Relaxed surfaces of TlSiTe3 (R-3)

Miller indices refer to the conventional cell with roughly a = 7.2 Å, c = 22.0 Å. A slab's termination, or an adsorbate's site, needn't be the most stable one. Unless it was free, the lattice is the bulk crystal's, which may come from another functional.

A (0001) slab (4 Si, 12 Te and 4 Tl atoms), relaxed in r2SCAN:
20
Lattice="7.2281 0 0 -3.614 6.2597 0 0 0 25.6865" pbc="T T F"
Te -1.186 2.058 7.209
Te 2.425 4.204 7.209
Te -1.239 6.258 7.209
Si 0 0 8
Tl 3.614 2.087 9.149
Tl 0 4.173 9.157
Si 0 0 10.345
Te 4.841 0 11.114
Te 1.193 2.068 11.114
Te -2.42 4.192 11.114
Te -1.193 2.105 14.573
Te 2.387 4.173 14.573
Te -1.194 6.241 14.573
Si 0 4.173 15.342
Tl 0 0 16.529
Tl 3.614 2.087 16.538
Si 0 4.173 17.687
Te 1.186 2.115 18.477
Te -2.375 4.175 18.477
Te 1.189 6.229 18.477

A (10-17) slab (8 Si, 24 Te and 8 Tl atoms), relaxed in r2SCAN:
40
Lattice="7.2281 0 0 -3.614 16.3617 0 0 0 28.2125" pbc="T T F"
Te -1.966 15.086 7.31
Te 5.321 0.922 7.871
Si 0.34 0.318 8.733
Te 1.497 2.536 9.072
Tl 0.23 15.048 9.148
Te 4.922 4.578 10.051
Te 2.312 13.567 10.474
Si 3.625 15.677 10.818
Te 1.352 6.441 10.905
Tl 3.638 1.891 11.006
Tl 0.119 3.758 11.686
Si 3.708 6.084 11.658
Te -1.317 15.361 11.781
Te 4.854 8.294 11.862
Te 6.083 0.933 12.396
Te 1.185 10.152 12.856
Te 2.394 2.908 13.593
Tl -0.032 7.409 13.636
Te -2.407 12.072 13.741
Si 3.646 5.085 13.779
Si -0.032 11.679 14.434
Te 6.021 4.692 14.472
Tl 3.646 9.355 14.576
Te 1.22 13.856 14.619
Te 2.429 6.612 15.356
Te -2.469 15.831 15.816
Te 4.931 1.403 16.432
Te -1.24 8.47 16.351
Tl 3.495 13.006 16.527
Si -0.094 10.68 16.554
Tl -0.024 14.873 17.207
Te 2.262 10.323 17.308
Si -0.011 1.087 17.394
Te 1.302 3.197 17.738
Te -1.308 12.186 18.162
Tl 3.384 1.716 19.064
Te 2.117 14.228 19.14
Si 6.888 0.084 19.48
Te -1.707 15.842 20.341
Te 5.58 1.678 20.902

A (01-15) slab (6 Si, 18 Te and 6 Tl atoms), relaxed in r2SCAN:
30
Lattice="7.2281 0 0 3.614 12.7755 0 0 0 27.2061" pbc="T T F"
Te 1.987 0.816 7.206
Te 9.138 11.502 8.091
Si 6.897 12.231 8.863
Tl 6.994 1.129 8.991
Te 5.732 10.103 9.559
Te 4.935 2.788 10.15
Si 3.615 0.754 10.781
Te 2.361 8.27 10.818
Tl 3.647 11.102 11.392
Te 1.315 1.243 11.64
Te 5.927 6.507 11.975
Tl 7.157 9.285 12.32
Si 3.569 7.014 12.623
Te 8.383 12.177 12.596
Te 2.343 4.876 13.113
Te 4.885 10.435 14.093
Te 6.073 3.134 14.61
Si 3.659 8.297 14.583
Tl 7.299 6.026 14.886
Te 8.529 8.804 15.231
Te 2.299 1.292 15.566
Tl 3.581 4.209 15.814
Si 7.227 1.782 16.425
Te 4.867 7.041 16.388
Te 9.521 12.522 17.056
Te 1.496 5.208 17.647
Tl 3.848 1.407 18.215
Si 7.56 3.079 18.343
Te 5.318 3.809 19.115
Te 1.627 1.719 20

A (10-14) slab (6 Si, 18 Te and 6 Tl atoms), relaxed in r2SCAN:
30
Lattice="7.2281 0 0 0 11.1369 0 0 0 28.3487" pbc="T T F"
Te 1.655 10.526 7.212
Te 5.346 1.405 8.281
Si 0.357 0.599 8.98
Tl 3.877 10.067 8.953
Te 1.544 2.651 9.847
Te 5.93 8.302 9.921
Si 0.017 10.264 10.765
Te 4.881 4.35 11.344
Tl 3.589 1.477 11.642
Te 2.306 9.684 11.601
Tl 0.153 3.254 12.635
Te 1.337 6.043 12.64
Te 6.108 0.319 12.696
Si 3.674 5.432 13.263
Te 4.925 7.49 13.991
Te 2.303 1.893 14.358
Si 3.554 3.95 15.085
Te 5.891 3.34 15.709
Tl 7.075 6.129 15.713
Te 1.121 9.064 15.653
Tl 3.639 7.905 16.706
Te 4.922 10.835 16.748
Te 2.347 5.032 17.005
Si 7.211 10.256 17.583
Te 1.298 1.08 18.427
Te 5.684 6.731 18.502
Si 6.871 8.783 19.369
Tl 3.351 10.452 19.396
Te 1.882 7.977 20.068
Te 5.573 9.994 21.137
